Relaxed point defects in CdAl2Se4 (I-4)

Each is one defect in a periodic cell, named by the atoms that it adds and removes. Nearby atoms may have rearranged, and its site needn't be the most stable one. Unless it was free, the lattice is the bulk crystal's, which may come from another functional.

One Cd vacancy (Al18Cd8Se36, net moment 2 μB), relaxed in r2SCAN:
62
Lattice="0 0 -10.7742 8.7293 -8.7293 -5.3871 -17.4586 0 10.7742" pbc="T T T"
Se 7.375 -7.41 -12.256
Cd -0.007 -5.832 -10.764
Al 2.966 -8.714 -10.739
Al 2.888 -2.934 -10.746
Se -1.223 -1.536 -9.654
Se -1.588 -7.398 -9.295
Se 4.311 -7.376 -9.251
Se 1.592 -4.317 -9.265
Al 0.029 -2.892 -8.117
Al 5.915 -8.686 -7.993
Se -1.348 -4.419 -6.856
Se -4.522 -7.189 -6.843
Se 1.328 -7.15 -6.849
Se 4.475 -4.482 -6.845
Se -4.424 -1.322 -6.845
Cd 2.923 -8.711 -5.4
Al -5.88 -5.835 -5.393
Al -0.021 -5.794 -5.39
Cd -8.722 -2.897 -5.377
Cd 2.897 -2.902 -5.392
Al 0 0 -5.382
Cd -2.926 -2.911 -5.323
Se -7.507 -7.193 -4.267
Se -1.361 -7.165 -3.937
Se 4.48 -7.152 -3.912
Se -4.524 -4.514 -3.903
Se 1.339 -4.469 -3.905
Se -10.322 -4.412 -3.878
Se -7.141 -1.331 -3.908
Se -1.324 -1.339 -3.892
Al -2.945 -5.857 -2.691
Al -8.758 -5.837 -2.73
Al 2.915 -5.815 -2.683
Al -8.729 0 -2.69
Se -4.305 -7.407 -1.458
Se -7.381 -4.31 -1.469
Se -1.577 -4.3 -1.49
Se -13.204 -4.247 -1.458
Se -10.057 -1.58 -1.462
Se -4.207 -1.54 -1.456
Se 1.599 -7.39 -1.436
Se 1.455 -1.607 -1.353
Cd -11.626 -5.827 -0.005
Al -8.709 -2.935 -0.003
Al -2.849 -2.894 -0.006
Cd -11.652 -0.018 -0.013
Cd -5.804 -5.818 0.065
Se -7.406 -7.391 1.495
Se -10.068 -4.26 1.482
Se -4.206 -4.215 1.484
Se -13.21 -1.577 1.475
Se -7.368 -1.565 1.451
Al -11.644 -2.914 2.704
Al -5.785 -2.872 2.696
Se -7.152 -4.429 3.897
Se -16.105 -1.319 3.905
Se -10.184 -7.123 4.034
Se -10.328 -1.34 3.951
Al -11.617 -5.795 5.415
Al -11.695 -0.016 5.422
Se -13.041 -1.353 6.91
Al -14.644 -0.044 8.169
